Relaxed structures: F-43m ScPtSb(110) on Pnnm FeSe2(001)

4 cells of ScPtSb(110) on 4 of FeSe2(001), with [1-1-2] along [110]; the film is strained by +0.5% and −4.0% in the plane and +1.8% along its normal. The learned potential PET-MAD placed the film on the substrate, for up to three pairs of terminations. DFT then relaxed up to 6 Å on each side of the interface, with the rest of the substrate held and the rest of the film rigid, and the same atoms of each slab alone.

The interface (52 Fe, 40 Pt, 40 Sb, 40 Sc and 104 Se atoms), relaxed in r2SCAN+rVV10:
276
Lattice="4.7704 5.745 0 -9.5407 11.4899 0 0 0 57.6" pbc="T T F"
Se 0.958 2.055 6.597
Se -0.958 3.684 6.59
Se -3.813 7.8 6.597
Se 0.958 7.8 6.597
Se -5.728 9.429 6.59
Se -0.958 9.429 6.59
Se -3.813 13.545 6.597
Se -5.728 15.174 6.59
Fe 0 5.743 6.886
Fe 4.77 5.743 6.886
Fe -4.77 11.488 6.886
Fe 0 11.488 6.886
Fe -2.384 2.871 8.379
Se -3.377 4.964 8.444
Se 1.393 4.964 8.444
Se -1.391 6.523 8.447
Se 3.379 6.523 8.447
Fe -7.154 8.616 8.379
Fe -2.383 8.616 8.379
Se -8.148 10.709 8.444
Se -3.377 10.709 8.444
Se -6.162 12.268 8.447
Se -1.391 12.268 8.447
Fe -7.154 14.361 8.379
Se 1.018 2.126 10.176
Se -1.019 3.619 10.177
Fe -4.767 5.744 10.192
Fe 0.003 5.744 10.192
Se -3.752 7.871 10.176
Se 1.018 7.871 10.176
Se -5.79 9.364 10.177
Se -1.019 9.364 10.177
Fe -9.537 11.489 10.192
Fe -4.767 11.489 10.192
Se -3.752 13.616 10.176
Se -5.79 15.109 10.177
Fe -2.385 2.873 11.969
Fe 2.385 2.873 11.969
Se -3.403 4.995 11.969
Se 1.367 4.995 11.969
Se -1.367 6.495 11.969
Se 3.403 6.495 11.969
Fe -7.156 8.617 11.969
Fe -2.385 8.617 11.969
Se -8.174 10.74 11.969
Se -3.403 10.74 11.969
Se -6.137 12.24 11.969
Se -1.367 12.24 11.969
Fe 0 0 13.755
Se 1.018 2.122 13.755
Se -1.018 3.623 13.755
Fe -4.77 5.745 13.755
Fe 0 5.745 13.755
Se -3.752 7.867 13.755
Se 1.018 7.867 13.755
Se -5.788 9.368 13.755
Se -1.018 9.368 13.755
Fe -4.77 11.49 13.755
Se -3.752 13.612 13.755
Se -5.788 15.113 13.755
Fe -2.385 2.873 15.541
Fe 2.385 2.873 15.541
Se -3.403 4.995 15.541
Se 1.367 4.995 15.541
Se -1.367 6.495 15.541
Se 3.403 6.495 15.541
Fe -7.156 8.617 15.541
Fe -2.385 8.617 15.541
Se -8.174 10.74 15.541
Se -3.403 10.74 15.541
Se -6.137 12.24 15.541
Se -1.367 12.24 15.541
Fe 0 0 17.327
Se 1.018 2.122 17.327
Se -1.018 3.623 17.327
Fe -4.77 5.745 17.327
Fe 0 5.745 17.327
Se -3.752 7.867 17.327
Se 1.018 7.867 17.327
Se -5.788 9.368 17.327
Se -1.018 9.368 17.327
Fe -4.77 11.49 17.327
Se -3.752 13.612 17.327
Se -5.788 15.113 17.327
Fe -2.385 2.873 19.113
Fe 2.385 2.873 19.113
Se -3.403 4.995 19.113
Se 1.367 4.995 19.113
Se -1.367 6.495 19.113
Se 3.403 6.495 19.113
Fe -7.156 8.617 19.113
Fe -2.385 8.617 19.113
Se -8.174 10.74 19.113
Se -3.403 10.74 19.113
Se -6.137 12.24 19.113
Se -1.367 12.24 19.113
Fe 0 0 20.899
Se 1.018 2.122 20.899
Se -1.018 3.623 20.899
Fe -4.77 5.745 20.899
Fe 0 5.745 20.899
Se -3.752 7.867 20.899
Se 1.018 7.867 20.899
Se -5.788 9.368 20.899
Se -1.018 9.368 20.899
Fe -4.77 11.49 20.899
Se -3.752 13.612 20.899
Se -5.788 15.113 20.899
Fe -2.385 2.873 22.684
Fe 2.385 2.873 22.684
Se -3.403 4.995 22.684
Se 1.367 4.995 22.684
Se -1.367 6.495 22.684
Se 3.403 6.495 22.684
Fe -7.156 8.617 22.684
Fe -2.385 8.617 22.684
Se -8.174 10.74 22.684
Se -3.403 10.74 22.684
Se -6.137 12.24 22.684
Se -1.367 12.24 22.684
Se 0.977 2.135 24.439
Fe -4.775 11.477 24.437
Se -3.748 13.581 24.438
Se -5.773 15.123 24.388
Fe -4.77 17.231 24.415
Se -1.043 3.657 24.478
Fe -4.759 5.74 24.514
Fe 0.007 5.772 24.47
Se -3.727 7.853 24.518
Se 1.03 7.887 24.52
Se -5.789 9.343 24.468
Se -1.026 9.382 24.533
Fe 2.441 2.943 26.073
Se 1.434 5.031 26.127
Se -8.197 10.696 26.118
Se -6.185 12.271 26.071
Se 3.518 6.514 26.222
Fe -2.432 14.32 26.233
Se -1.309 6.512 26.342
Se -3.487 10.741 26.3
Se -1.376 12.235 26.289
Fe -2.296 2.855 26.357
Se -3.36 4.978 26.378
Fe -2.425 8.653 26.371
Se -5.903 15.235 27.818
Se -0.584 3.529 27.922
Fe 0.144 5.642 27.928
Fe -5.083 11.509 27.895
Fe -4.688 17.134 27.879
Fe -4.765 5.85 28.03
Se -5.958 9.411 27.968
Se -3.9 13.483 28.021
Se -3.875 7.933 28.081
Se 1.262 7.637 28.174
Se -1.081 9.569 28.253
Se -7.463 12.277 28.869
Sc 1.131 2.883 30.085
Pt -1.025 4.561 30.216
Sb -3.29 6.014 30.235
Sc -0.321 7.199 30.177
Sc -1.514 11.44 30.248
Pt -2.613 8.687 30.273
Sc -7.248 9.974 30.274
Pt 0.054 0.282 30.504
Sb 2.858 7.745 30.461
Sb -4.392 10.754 30.463
Pt -3.477 13.309 30.497
Sb -5.545 15.001 30.673
Sb -0.974 9.151 32.539
Sc -2.671 4.208 32.568
Sb 0.283 4.883 32.554
Pt -4.801 5.918 32.573
Pt 1.159 7.44 32.55
Sc -3.915 8.449 32.568
Pt 2.337 3.136 32.721
Sc 3.264 5.663 32.677
Pt -5.964 10.299 32.684
Sb -8.032 12.089 32.701
Sc -5.056 12.827 32.697
Sb -2.06 13.504 32.668
Pt -0.024 0.244 34.927
Sc 0.858 2.778 34.919
Pt -1.215 4.551 34.868
Sb -3.316 6.29 34.872
Sc -0.317 7.068 34.856
Sb 2.641 7.757 34.883
Pt -2.395 8.829 34.864
Sc -7.462 9.954 34.91
Sb -4.472 10.608 34.917
Sc -1.5 11.361 34.879
Pt -3.57 13.158 34.922
Sb -5.676 14.932 34.935
Pt 2.37 3.106 37.169
Sc -2.697 4.2 37.168
Sb 0.276 4.871 37.167
Sc 3.266 5.636 37.168
Pt -4.785 5.979 37.169
Pt 1.178 7.415 37.169
Sc -3.889 8.509 37.168
Sb -0.917 9.18 37.167
Pt -5.978 10.287 37.169
Sb -8.072 12.052 37.167
Sc -5.082 12.817 37.168
Sb -2.109 13.488 37.167
Pt -0.015 0.234 39.45
Sc 0.881 2.764 39.45
Pt -1.208 4.543 39.45
Sb -3.302 6.307 39.448
Sc -0.312 7.072 39.45
Sb 2.661 7.743 39.448
Pt -2.4 8.851 39.45
Sc -7.467 9.945 39.45
Sb -4.494 10.616 39.448
Sc -1.504 11.381 39.45
Pt -3.593 13.16 39.45
Sb -5.687 14.924 39.448
Pt 2.37 3.106 41.731
Sc -2.697 4.2 41.731
Sb 0.276 4.871 41.729
Sc 3.266 5.636 41.731
Pt -4.785 5.979 41.731
Pt 1.178 7.415 41.731
Sc -3.889 8.509 41.731
Sb -0.917 9.18 41.729
Pt -5.978 10.287 41.731
Sb -8.072 12.052 41.729
Sc -5.082 12.817 41.731
Sb -2.109 13.488 41.729
Pt -0.015 0.234 44.012
Sc 0.881 2.764 44.012
Pt -1.208 4.543 44.012
Sb -3.302 6.307 44.011
Sc -0.312 7.072 44.012
Sb 2.661 7.743 44.011
Pt -2.4 8.851 44.012
Sc -7.467 9.945 44.012
Sb -4.494 10.616 44.011
Sc -1.504 11.381 44.012
Pt -3.593 13.16 44.012
Sb -5.687 14.924 44.011
Pt 2.37 3.106 46.294
Sc -2.697 4.2 46.293
Sb 0.276 4.871 46.292
Sc 3.266 5.636 46.293
Pt -4.785 5.979 46.294
Pt 1.178 7.415 46.294
Sc -3.889 8.509 46.293
Sb -0.917 9.18 46.292
Pt -5.978 10.287 46.294
Sb -8.072 12.052 46.292
Sc -5.082 12.817 46.293
Sb -2.109 13.488 46.292
Pt -0.031 0.232 48.562
Sc 0.866 2.767 48.578
Pt -1.223 4.54 48.562
Sb -3.289 6.306 48.563
Sc -0.327 7.076 48.578
Sb 2.674 7.742 48.563
Pt -2.416 8.849 48.562
Sc -7.482 9.948 48.578
Sb -4.482 10.615 48.563
Sc -1.519 11.385 48.578
Pt -3.609 13.158 48.562
Sb -5.674 14.924 48.563
Pt 2.268 3.064 50.678
Pt -4.888 5.936 50.678
Pt 1.075 7.373 50.678
Pt -6.08 10.245 50.678
Sc -2.773 4.165 50.753
Sc 3.19 5.601 50.753
Sc -3.966 8.474 50.753
Sc -5.158 12.783 50.753
Sb 0.167 4.812 51.043
Sb -1.026 9.121 51.043
Sb -8.181 11.993 51.043
Sb -2.218 13.43 51.043

The strained slab of F-43m ScPtSb(110) alone (40 Pt, 40 Sb and 40 Sc atoms), relaxed in r2SCAN+rVV10:
120
Lattice="4.7704 5.745 0 -9.5407 11.4899 0 0 0 34.56" pbc="T T F"
Sb -3.43 6.23 6.826
Sb 2.533 7.666 6.826
Sb -4.623 10.539 6.826
Sb -5.816 14.847 6.826
Sc 0.794 2.707 7.132
Sc -0.399 7.015 7.132
Sc -7.554 9.888 7.132
Sc -1.591 11.324 7.132
Pt -0.087 0.169 7.223
Pt -1.28 4.477 7.223
Pt -2.472 8.786 7.223
Pt -3.665 13.095 7.223
Pt 2.336 3.107 9.331
Sc -2.703 4.214 9.296
Sb 0.302 4.878 9.313
Sc 3.26 5.65 9.296
Pt -4.819 5.98 9.331
Pt 1.144 7.416 9.331
Sc -3.896 8.523 9.296
Sb -0.891 9.187 9.313
Pt -6.012 10.288 9.331
Sb -8.047 12.06 9.313
Sc -5.089 12.832 9.296
Sb -2.084 13.496 9.313
Pt -0.003 0.242 11.582
Sc 0.886 2.772 11.587
Pt -1.195 4.551 11.582
Sb -3.295 6.317 11.577
Sc -0.307 7.081 11.587
Sb 2.668 7.753 11.577
Pt -2.388 8.86 11.582
Sc -7.462 9.953 11.587
Sb -4.487 10.625 11.577
Sc -1.499 11.39 11.587
Pt -3.58 13.169 11.582
Sb -5.68 14.934 11.577
Pt 2.386 3.12 13.854
Sc -2.681 4.214 13.853
Sb 0.292 4.885 13.852
Sc 3.282 5.65 13.853
Pt -4.769 5.993 13.854
Pt 1.194 7.429 13.854
Sc -3.874 8.523 13.853
Sb -0.901 9.194 13.852
Pt -5.962 10.302 13.854
Sb -8.056 12.066 13.852
Sc -5.066 12.832 13.853
Sb -2.093 13.502 13.852
Pt 0.001 0.248 16.135
Sc 0.897 2.778 16.135
Pt -1.192 4.557 16.135
Sb -3.286 6.321 16.133
Sc -0.296 7.087 16.135
Sb 2.677 7.757 16.133
Pt -2.384 8.865 16.135
Sc -7.451 9.959 16.135
Sb -4.478 10.63 16.133
Sc -1.488 11.395 16.135
Pt -3.577 13.174 16.135
Sb -5.671 14.938 16.133
Pt 2.386 3.12 18.416
Sc -2.681 4.214 18.416
Sb 0.292 4.885 18.414
Sc 3.282 5.65 18.416
Pt -4.769 5.993 18.416
Pt 1.194 7.429 18.416
Sc -3.874 8.523 18.416
Sb -0.901 9.194 18.414
Pt -5.962 10.302 18.416
Sb -8.056 12.066 18.414
Sc -5.066 12.832 18.416
Sb -2.093 13.502 18.414
Pt 0.001 0.248 20.697
Sc 0.897 2.778 20.697
Pt -1.192 4.557 20.697
Sb -3.286 6.321 20.695
Sc -0.296 7.087 20.697
Sb 2.677 7.757 20.695
Pt -2.384 8.865 20.697
Sc -7.451 9.959 20.697
Sb -4.478 10.63 20.695
Sc -1.488 11.395 20.697
Pt -3.577 13.174 20.697
Sb -5.671 14.938 20.695
Pt 2.386 3.12 22.979
Sc -2.681 4.214 22.978
Sb 0.292 4.885 22.977
Sc 3.282 5.65 22.978
Pt -4.769 5.993 22.979
Pt 1.194 7.429 22.979
Sc -3.874 8.523 22.978
Sb -0.901 9.194 22.977
Pt -5.962 10.302 22.979
Sb -8.056 12.066 22.977
Sc -5.066 12.832 22.978
Sb -2.093 13.502 22.977
Pt -0.015 0.246 25.247
Pt -1.208 4.555 25.247
Sb -3.273 6.32 25.248
Sb 2.69 7.756 25.248
Pt -2.4 8.863 25.247
Sb -4.466 10.629 25.248
Pt -3.593 13.172 25.247
Sb -5.659 14.938 25.248
Sc 0.882 2.781 25.263
Sc -0.311 7.09 25.263
Sc -7.466 9.963 25.263
Sc -1.503 11.399 25.263
Pt 2.284 3.078 27.363
Sc -2.757 4.179 27.438
Sc 3.206 5.616 27.438
Pt -4.872 5.95 27.363
Pt 1.091 7.387 27.363
Sc -3.95 8.488 27.438
Pt -6.064 10.259 27.363
Sc -5.142 12.797 27.438
Sb 0.183 4.826 27.728
Sb -1.01 9.135 27.728
Sb -8.165 12.008 27.728
Sb -2.203 13.444 27.728
